Relaxed surfaces of Er2RhB6 (Pbam)

Miller indices refer to the conventional cell with roughly a = 9.1 Å, b = 11.4 Å, c = 3.6 Å. A slab's termination, or an adsorbate's site, needn't be the most stable one. Unless it was free, the lattice is the bulk crystal's, which may come from another functional.

A (301) slab (108 B, 36 Er and 18 Rh atoms), relaxed in r2SCAN:
162
Lattice="11.4324 0 0 0 14.1778 0 0 0 25.7641" pbc="T T F"
Er 1.55 11.629 7.731
B 0.967 0.012 7.778
B 0.459 9.242 8.007
B 10.661 4.49 8.134
B 2.571 13.948 8.065
Rh 2.032 1.885 8.246
B 2.395 4.184 8.225
Er 0.953 6.558 8.218
B 2.05 9.083 8.174
Er 10.449 1.781 8.323
Er 9.907 10.887 8.425
B 10.995 13.377 8.401
B 9.163 4.072 8.529
B 0.766 3.867 8.577
Rh 9.549 6.249 8.645
B 8.853 8.54 8.61
B 9.287 13.501 8.552
B 10.545 8.395 8.697
Er 4.214 5.834 8.783
B 3.664 3.345 9.004
B 4.75 8.426 8.987
B 3.07 8.12 9.095
B 5.317 3.462 9.176
Rh 3.642 10.325 9.24
B 3.318 12.753 9.21
B 6.527 12.982 9.239
Er 4.737 0.866 9.253
Er 6.683 10.156 9.443
B 8.141 12.521 9.404
Rh 7.749 0.584 9.624
B 8.365 2.914 9.589
Er 7.164 5.183 9.621
B 7.803 7.705 9.597
B 4.974 12.344 9.724
B 6.027 7.58 9.753
B 6.599 2.648 9.913
B 0.911 2.72 9.984
B 0.355 11.918 10.132
Er 1.421 0.154 10.226
B 10.694 7.298 10.224
B 2.117 11.826 10.248
B 2.703 2.475 10.281
Rh 2.034 4.703 10.437
B 2.443 7.017 10.43
Er 0.993 9.367 10.523
Er 10.472 4.505 10.731
B 8.979 6.853 10.681
B 9.305 2.002 10.765
Rh 9.446 9.095 10.785
B 8.764 11.374 10.76
B 11.07 1.889 10.935
Er 9.979 13.677 10.929
B 0.77 6.658 10.966
B 10.523 11.132 11.061
B 4.812 11.187 11.105
B 5.365 6.293 11.239
B 6.475 1.537 11.355
B 3.619 6.129 11.428
Er 4.236 8.652 11.387
B 3.032 10.951 11.441
Rh 3.675 13.216 11.531
B 3.295 1.345 11.616
Er 4.727 3.658 11.666
B 8.142 1.133 11.825
Er 6.706 12.988 11.848
Rh 7.757 3.429 11.868
B 7.834 10.487 11.911
B 8.387 5.716 11.984
B 4.968 0.921 12.124
Er 7.153 7.991 12.084
B 6.072 10.374 12.075
B 6.617 5.446 12.244
B 0.918 5.489 12.32
B 0.336 0.574 12.489
Er 1.456 2.939 12.5
B 10.675 10.019 12.506
B 2.118 0.455 12.65
B 2.692 5.219 12.601
Rh 2.034 7.517 12.713
B 2.426 9.842 12.791
Er 0.98 12.137 12.809
Er 10.453 7.286 12.955
B 9.007 9.581 12.973
B 9.315 4.79 13.114
Rh 9.398 11.906 13.051
B 8.741 0.026 13.163
Er 9.976 2.306 13.264
B 11.096 4.671 13.275
B 0.758 9.404 13.258
B 10.514 13.934 13.444
B 4.815 13.977 13.52
B 6.465 4.324 13.64
B 5.36 9.049 13.689
Er 4.28 11.431 13.681
B 3.046 13.707 13.78
Rh 3.676 1.816 13.896
B 3.291 4.112 13.939
Er 4.726 6.435 13.916
B 3.598 8.936 13.853
Er 6.706 1.587 14.098
B 8.137 3.9 14.148
Rh 7.757 6.207 14.233
B 8.4 8.471 14.323
B 7.814 13.294 14.336
B 4.957 3.708 14.409
Er 7.196 10.771 14.377
B 6.067 13.13 14.525
B 6.62 8.236 14.659
B 0.909 8.291 14.703
B 0.362 3.356 14.829
Er 1.453 5.746 14.835
B 10.663 12.765 14.798
Er 0.96 0.74 15.034
B 2.128 3.244 14.999
B 2.669 8.049 15.004
Rh 1.986 10.328 14.979
B 2.453 12.57 15.083
Er 10.439 10.056 15.241
Rh 9.398 0.542 15.327
B 8.99 12.406 15.334
B 8.729 2.77 15.484
Er 10.011 5.091 15.538
B 9.315 7.597 15.516
B 0.738 12.125 15.54
B 11.077 7.505 15.633
B 10.521 2.525 15.78
B 4.833 2.598 15.851
B 6.458 7.079 16.041
B 5.405 11.843 16.011
Er 4.268 0.062 16.143
Rh 3.683 4.661 16.14
B 3.068 2.331 16.175
B 3.629 11.718 16.167
Er 4.75 9.266 16.321
B 3.291 6.902 16.36
Er 6.696 4.379 16.511
B 4.905 6.441 16.526
Rh 7.791 9.098 16.524
B 6.115 1.783 16.589
B 8.115 6.67 16.554
B 8.363 11.303 16.669
B 7.769 1.9 16.76
B 6.683 10.997 16.777
Er 7.218 13.589 16.981
B 0.887 11.028 17.067
Rh 1.883 13.174 17.119
B 2.269 1.173 17.235
B 10.666 1.378 17.187
B 2.146 5.922 17.212
B 2.579 10.882 17.154
Er 1.525 8.536 17.339
Er 0.983 3.464 17.441
B 0.438 6.046 17.364
B 9.037 1.061 17.539
Rh 9.401 3.36 17.518
Er 10.479 12.865 17.546
B 0.771 0.755 17.63
B 9.382 10.34 17.59
B 8.861 5.475 17.699
B 10.974 10.181 17.757
B 10.465 5.233 17.986
Er 9.883 7.794 18.033

A (301) slab with B2Er4Rh2 beyond the crystal's formula (110 B, 40 Er and 20 Rh atoms), relaxed in r2SCAN:
170
Lattice="11.4324 0 0 0 14.1778 0 0 0 26.5271" pbc="T T F"
Er 4.063 9.036 7.639
B 6.494 1.593 7.927
Er 4.896 3.664 8.121
Rh 3.604 13.762 8.064
Er 6.738 13.004 8.183
B 7.996 1.14 8.309
Er 7.252 7.954 8.259
Rh 7.66 3.337 8.437
B 8.323 5.628 8.41
B 6.161 10.276 8.446
B 7.831 10.49 8.405
B 5.073 0.984 8.521
Er 1.522 2.96 8.693
B 6.653 5.466 8.689
B 1.023 5.497 8.776
B 2.654 5.228 8.931
B 1.955 0.347 9.025
B 0.379 0.491 8.976
Rh 2.078 7.417 9.128
B 10.615 10.036 9.055
Er 0.903 12.067 9.148
B 9.028 9.529 9.199
B 2.353 9.752 9.175
Er 10.469 7.22 9.255
Er 9.995 2.257 9.435
B 9.38 4.769 9.382
Rh 9.363 11.808 9.412
B 8.762 14.155 9.375
B 11.145 4.64 9.532
B 0.701 9.407 9.572
B 10.481 13.869 9.667
B 5.415 9.021 9.798
Er 4.213 11.473 9.766
B 4.83 13.997 9.815
Rh 3.669 1.785 10.15
B 6.474 4.35 10.075
B 3.641 8.902 10.062
B 3.015 13.742 10.141
B 3.317 4.1 10.17
Er 4.723 6.434 10.232
Er 6.716 1.586 10.547
B 8.188 3.911 10.488
Rh 7.729 6.165 10.608
B 8.394 8.423 10.557
B 7.829 13.244 10.576
B 4.957 3.714 10.774
Er 7.153 10.752 10.761
B 6.053 13.113 10.751
B 6.643 8.211 10.867
B 0.91 8.257 10.925
B 0.373 3.349 11.047
B 10.65 12.773 11.144
B 2.121 3.203 11.229
Er 1.483 5.71 11.189
B 2.724 8.037 11.263
Rh 2.039 10.288 11.335
B 2.425 12.606 11.398
Er 0.985 0.734 11.48
B 8.996 12.378 11.642
Rh 9.395 0.49 11.659
B 9.322 7.555 11.729
Er 10.422 10.059 11.654
B 8.784 2.776 11.777
Er 10.005 5.057 11.876
B 11.087 7.42 11.905
B 0.742 12.177 11.89
B 10.546 2.512 12.039
B 4.793 2.556 12.123
B 5.355 11.827 12.236
Er 4.262 0.015 12.309
B 6.465 7.099 12.299
B 3.026 2.286 12.397
B 3.609 11.688 12.404
Rh 3.693 4.589 12.518
B 3.303 6.933 12.604
Er 4.725 9.209 12.567
Er 6.713 4.361 12.769
B 8.139 6.679 12.801
B 7.85 1.849 12.913
Rh 7.737 8.973 12.877
B 8.398 11.277 12.982
B 6.057 1.735 13.089
B 4.965 6.47 13.069
Er 7.158 13.543 13.069
B 0.895 11.044 13.268
B 6.611 11.001 13.259
B 0.341 6.133 13.438
B 10.681 1.398 13.458
Er 1.442 8.503 13.458
B 2.682 10.768 13.545
B 2.134 6.018 13.614
B 2.423 1.188 13.726
Rh 2.021 13.072 13.65
Er 0.997 3.507 13.759
B 9.02 0.935 13.924
Rh 9.409 3.278 14.009
Er 10.441 12.837 13.961
B 8.743 5.581 14.13
B 9.325 10.358 14.124
B 0.748 0.768 14.228
Er 9.979 7.852 14.218
B 11.071 10.219 14.291
B 10.509 5.312 14.404
B 4.83 5.356 14.488
B 5.371 0.448 14.622
B 6.459 9.868 14.637
Er 4.289 2.811 14.651
B 3.605 0.313 14.798
B 3.068 5.092 14.751
Rh 3.679 7.377 14.869
B 3.279 9.667 14.885
Er 4.706 11.986 14.873
Er 6.701 7.133 15.047
B 8.142 9.44 15.129
Rh 7.755 11.757 15.193
Er 7.199 2.158 15.338
B 7.837 4.665 15.298
B 8.44 14.009 15.264
B 4.934 9.273 15.383
B 6.089 4.519 15.48
B 6.626 13.788 15.602
B 0.927 13.834 15.66
B 10.673 4.154 15.753
B 0.336 8.933 15.776
Er 1.437 11.294 15.766
Rh 2.013 1.703 15.919
B 2.471 3.956 16.039
Er 1 6.282 15.981
B 2.113 8.801 15.951
B 2.678 13.623 15.97
Er 10.439 1.434 16.295
B 9.033 3.767 16.357
Rh 9.385 6.082 16.378
B 8.731 8.304 16.386
B 0.758 3.518 16.452
B 9.357 13.143 16.465
B 10.546 8.049 16.713
B 11.131 13.024 16.729
Er 9.929 10.572 16.762
B 4.765 8.176 16.861
B 5.429 3.227 16.995
B 6.417 12.638 16.955
B 3.664 3.099 17.145
Er 4.279 5.61 17.092
Rh 3.647 10.238 17.115
B 3.045 7.89 17.152
Er 4.753 0.648 17.272
B 3.312 12.517 17.328
Rh 7.794 0.45 17.399
Er 6.619 9.979 17.379
B 8.069 12.293 17.353
B 7.671 7.521 17.502
B 4.898 12.01 17.472
B 8.37 2.64 17.597
B 6.095 7.377 17.551
B 0.937 2.402 17.838
B 6.739 2.371 17.751
Er 7.239 4.908 17.834
B 10.789 6.884 18.006
B 2.606 2.239 18.117
Rh 1.944 4.53 18.09
B 2.115 11.555 18.122
B 0.445 11.769 18.081
B 2.28 6.728 18.218
Er 1.022 9.041 18.344
Er 1.536 14.092 18.268
Er 10.612 4.203 18.406
Rh 9.32 8.284 18.463
B 0.778 6.275 18.6
Er 9.779 13.01 18.888

A (301) slab with B12Er14 beyond the crystal's formula (108 B, 46 Er and 16 Rh atoms), relaxed in r2SCAN:
170
Lattice="11.4324 0 0 0 14.1778 0 0 0 29.0912" pbc="T T F"
Er 6.717 10.567 7.903
Er 10.219 4.704 9.041
Er 0.924 9.461 8.951
Er 3.47 13.297 9.134
Er 10.042 13.894 9.134
Er 4.242 8.62 9.335
B 4.78 11.151 9.354
B 3.003 10.855 9.618
B 5.293 6.257 9.702
B 6.519 1.613 9.826
B 3.697 6.133 9.828
B 3.344 1.473 9.926
Er 4.755 3.67 9.864
Er 7.295 7.958 10.047
B 8.054 1.069 10.064
B 7.822 10.493 10.086
Er 6.721 13.026 10.082
Rh 7.679 3.333 10.244
B 4.97 0.997 10.307
B 8.346 5.658 10.282
B 6.034 10.256 10.293
Er 1.431 2.941 10.434
B 0.852 5.467 10.445
B 6.634 5.453 10.392
B 0.394 0.494 10.72
B 2.585 5.222 10.661
B 2.108 0.501 10.78
B 10.703 9.984 10.811
Rh 2.09 7.475 10.86
B 2.456 9.746 10.881
B 9.047 9.655 11.047
Er 0.974 12.084 11.081
Er 10.466 7.303 11.18
Rh 9.412 11.916 11.223
B 9.306 4.741 11.342
B 8.78 14.155 11.275
Er 9.949 2.258 11.402
B 11.071 4.592 11.446
B 0.78 9.399 11.465
B 4.794 13.946 11.589
B 10.54 13.905 11.617
B 5.405 9.069 11.721
Er 4.248 11.438 11.779
B 6.472 4.33 11.871
B 3.642 8.908 11.926
B 3.033 13.691 11.871
Rh 3.659 1.813 12.076
B 3.252 4.112 12.062
Er 4.74 6.455 12.19
Er 6.682 1.57 12.391
B 8.132 3.898 12.396
Rh 7.733 6.193 12.414
B 8.405 8.486 12.431
B 7.847 13.254 12.46
B 4.925 3.72 12.596
Er 7.194 10.754 12.567
B 6.069 13.123 12.605
B 6.652 8.228 12.718
B 0.94 8.239 12.81
B 0.33 3.348 12.927
Er 1.45 5.709 12.965
B 10.664 12.779 13.033
B 2.086 3.213 13.083
B 2.71 7.991 13.102
Rh 2.064 10.253 13.217
B 2.431 12.592 13.24
Er 0.992 0.741 13.287
Er 10.448 10.065 13.475
B 9.011 12.369 13.508
Rh 9.396 0.492 13.588
B 9.327 7.576 13.602
B 8.735 2.802 13.682
Er 9.979 5.065 13.771
B 11.092 7.422 13.773
B 0.762 12.178 13.763
B 10.514 2.528 13.952
B 4.791 2.565 13.989
Er 4.26 0.02 14.147
B 5.388 11.843 14.114
B 6.472 7.103 14.163
B 3.024 2.311 14.266
B 3.608 11.71 14.268
Rh 3.666 4.585 14.365
B 3.294 6.879 14.444
Er 4.75 9.212 14.435
B 8.139 6.69 14.647
Er 6.683 4.358 14.656
Rh 7.766 8.984 14.727
B 7.825 1.859 14.823
B 8.409 11.258 14.825
B 4.961 6.466 14.928
Er 7.173 13.55 14.944
B 6.044 1.726 14.977
B 0.918 11.042 15.139
B 6.641 11.005 15.102
B 10.67 1.391 15.329
B 0.34 6.147 15.318
Er 1.453 8.504 15.32
B 2.697 10.768 15.409
B 2.105 5.994 15.489
Rh 2.037 13.077 15.504
B 2.421 1.2 15.583
Er 0.984 3.504 15.616
Er 10.441 12.828 15.804
B 9.002 0.978 15.851
Rh 9.368 3.316 15.875
B 8.722 5.578 15.989
B 9.346 10.356 16.008
B 0.768 0.79 16.058
Er 9.982 7.86 16.126
B 11.102 10.221 16.164
B 10.493 5.33 16.281
B 4.781 5.341 16.373
B 5.363 0.446 16.486
Er 4.238 2.815 16.524
B 6.507 9.85 16.495
B 3.585 0.315 16.631
B 3.028 5.083 16.66
Rh 3.7 7.377 16.677
B 3.301 9.671 16.695
Er 4.75 11.999 16.7
Er 6.693 7.114 16.902
B 8.18 9.457 17.03
Rh 7.774 11.757 17.016
B 7.79 4.661 17.165
B 4.961 9.24 17.221
B 8.4 14.056 17.22
Er 7.184 2.131 17.312
B 6.027 4.5 17.371
B 0.892 13.842 17.474
B 6.638 13.801 17.503
B 10.653 4.171 17.626
B 0.361 8.977 17.645
B 2.127 8.828 17.749
Er 1.483 11.312 17.689
B 2.652 13.592 17.816
Rh 2.021 1.653 17.868
Er 0.966 6.266 17.911
Er 10.458 1.486 18.01
B 2.385 3.914 18.044
B 8.976 3.824 18.21
Rh 9.343 6.094 18.231
B 0.73 3.585 18.28
B 9.325 13.068 18.311
B 8.847 8.347 18.43
B 11.038 13.075 18.371
B 10.581 8.102 18.646
B 4.798 8.116 18.699
Er 10.001 10.628 18.657
B 5.398 3.313 18.799
B 3.086 7.911 18.809
Rh 3.753 10.236 18.847
B 6.463 12.573 18.784
Er 4.711 0.543 19.009
B 3.61 3.076 19.005
Er 4.137 5.611 19.044
B 3.378 12.5 19.028
Er 6.677 9.9 19.227
B 8.088 12.096 19.165
B 7.735 7.436 19.263
B 4.914 11.956 19.266
B 6.14 7.312 19.389
B 8.429 2.714 19.473
B 6.653 2.418 19.737
Er 7.191 4.949 19.757
Er 7.962 0.272 19.957
Er 1.39 13.853 19.957
Er 10.508 4.108 20.14
Er 1.213 8.866 20.05
Er 4.716 3.003 21.188

A (301) slab with Er10Rh beyond the crystal's formula (102 B, 44 Er and 18 Rh atoms), relaxed in r2SCAN:
164
Lattice="11.4324 0 0 0 14.1778 0 0 0 27.6906" pbc="T T F"
Er 3.985 8.442 7.701
Er 4.901 3.871 8.257
Er 6.907 13.141 8.311
Er 7.175 8.172 8.379
Er 1.518 3.425 8.643
B 3.012 5.369 8.911
Rh 2.152 7.438 9.143
B 2.393 9.799 9.135
B 10.642 10.032 9.112
Er 0.886 12.024 9.184
Er 9.867 2.267 9.431
Er 10.494 7.247 9.368
B 9.132 9.484 9.365
Rh 9.456 11.791 9.529
B 8.821 14.123 9.521
B 9.31 4.791 9.598
B 0.765 9.389 9.577
B 10.928 4.535 9.698
Er 4.237 11.455 9.723
B 10.49 13.91 9.815
B 4.789 13.991 9.77
B 5.335 8.925 9.946
B 3.618 8.951 10.133
B 3.144 13.761 10.058
Rh 3.714 1.876 10.155
B 3.337 4.156 10.205
B 6.483 4.307 10.198
B 8.095 3.863 10.419
Er 4.8 6.405 10.42
Er 6.698 1.601 10.503
Rh 7.805 6.161 10.504
B 8.389 8.419 10.569
B 7.839 13.216 10.615
Er 7.177 10.722 10.671
B 6.057 13.072 10.7
B 4.989 3.74 10.814
B 6.641 8.195 10.898
B 0.294 3.324 10.957
B 0.91 8.257 10.969
B 2.086 3.196 11.148
Er 1.453 5.714 11.085
B 10.69 12.791 11.164
Er 1.008 0.729 11.348
B 2.676 8.007 11.28
Rh 2.068 10.291 11.332
B 2.437 12.626 11.278
Rh 9.404 0.449 11.726
Er 10.456 10.04 11.675
B 8.99 12.356 11.668
B 8.752 2.751 11.761
B 9.312 7.533 11.767
B 11.077 7.419 11.927
B 0.782 12.187 11.878
B 10.504 2.488 12.022
Er 9.974 5.049 11.963
B 4.792 2.559 12.119
B 5.367 11.834 12.192
Er 4.265 0.04 12.276
B 6.495 7.077 12.329
B 2.998 2.331 12.38
B 3.624 11.715 12.356
Rh 3.65 4.582 12.525
B 3.286 6.906 12.6
Er 4.727 9.212 12.571
Er 6.722 4.352 12.808
B 8.139 6.671 12.828
B 7.832 1.85 12.93
Rh 7.742 8.965 12.858
B 8.404 11.263 12.96
B 6.06 1.716 13.088
B 4.971 6.467 13.089
Er 7.163 13.529 13.067
B 0.924 11.047 13.245
B 6.614 11 13.221
B 0.34 6.126 13.442
B 10.687 1.39 13.461
Er 1.45 8.499 13.46
B 2.695 10.784 13.517
B 2.104 6.005 13.598
Rh 2.046 13.085 13.632
B 2.416 1.204 13.718
Er 0.976 3.5 13.733
B 9.016 0.962 13.973
Er 10.456 12.844 13.958
Rh 9.387 3.259 14.059
B 9.328 10.339 14.092
B 0.746 0.776 14.229
B 8.737 5.56 14.174
Er 9.983 7.845 14.231
B 11.092 10.218 14.248
B 10.509 5.297 14.446
B 4.819 5.344 14.469
B 5.373 0.45 14.603
Er 4.269 2.815 14.624
B 6.461 9.877 14.602
B 3.029 5.081 14.731
B 3.6 0.316 14.76
Rh 3.69 7.379 14.832
B 3.294 9.673 14.862
Er 4.71 11.992 14.882
Er 6.705 7.132 15.119
B 8.147 9.438 15.091
Rh 7.783 11.762 15.165
B 7.809 4.629 15.334
B 8.434 14.012 15.31
Er 7.168 2.127 15.414
B 4.938 9.267 15.362
B 6.065 4.51 15.498
B 6.641 13.785 15.572
Er 1.459 11.295 15.728
B 0.928 13.855 15.669
B 10.65 4.157 15.813
B 0.355 8.925 15.763
B 2.12 8.811 15.924
B 2.68 13.593 15.93
Rh 2.028 1.718 15.965
B 2.442 3.987 16.022
Er 0.976 6.304 16.016
Er 10.424 1.437 16.343
B 8.996 3.718 16.412
Rh 9.365 6.053 16.359
B 8.756 8.337 16.41
B 0.743 3.553 16.526
B 9.347 13.147 16.543
Er 9.98 10.63 16.606
B 10.522 8.087 16.721
B 11.138 13.02 16.733
B 4.791 8.149 16.792
B 6.443 12.604 16.877
B 5.375 3.271 16.991
Er 4.256 5.622 17.019
B 3.593 3.128 17.075
B 3.044 7.925 17.122
Er 4.734 0.565 17.187
Rh 3.628 10.183 17.186
Er 6.632 9.939 17.271
B 3.337 12.481 17.272
Rh 7.718 0.29 17.535
B 4.95 12.037 17.493
B 8.095 12.188 17.486
B 8.288 2.583 17.633
B 7.815 7.393 17.558
B 6.098 7.419 17.744
B 0.943 2.434 17.875
B 6.643 2.353 17.92
Er 7.195 4.889 17.967
B 0.504 11.809 17.992
B 10.668 6.955 18.114
B 2.122 11.552 18.092
B 2.611 2.221 18.169
Rh 1.977 4.553 18.161
B 2.3 6.859 18.326
Er 0.939 9.097 18.323
Er 1.566 14.077 18.26
Er 10.546 4.32 18.507
Rh 9.28 8.906 18.548
B 0.79 6.312 18.579
B 9.039 6.545 18.556
B 8.42 10.975 18.779
Er 9.915 12.919 19.048
Er 4.257 8.172 19.311
Er 4.525 3.203 19.379
Er 6.531 12.473 19.433
Er 7.447 7.902 19.989
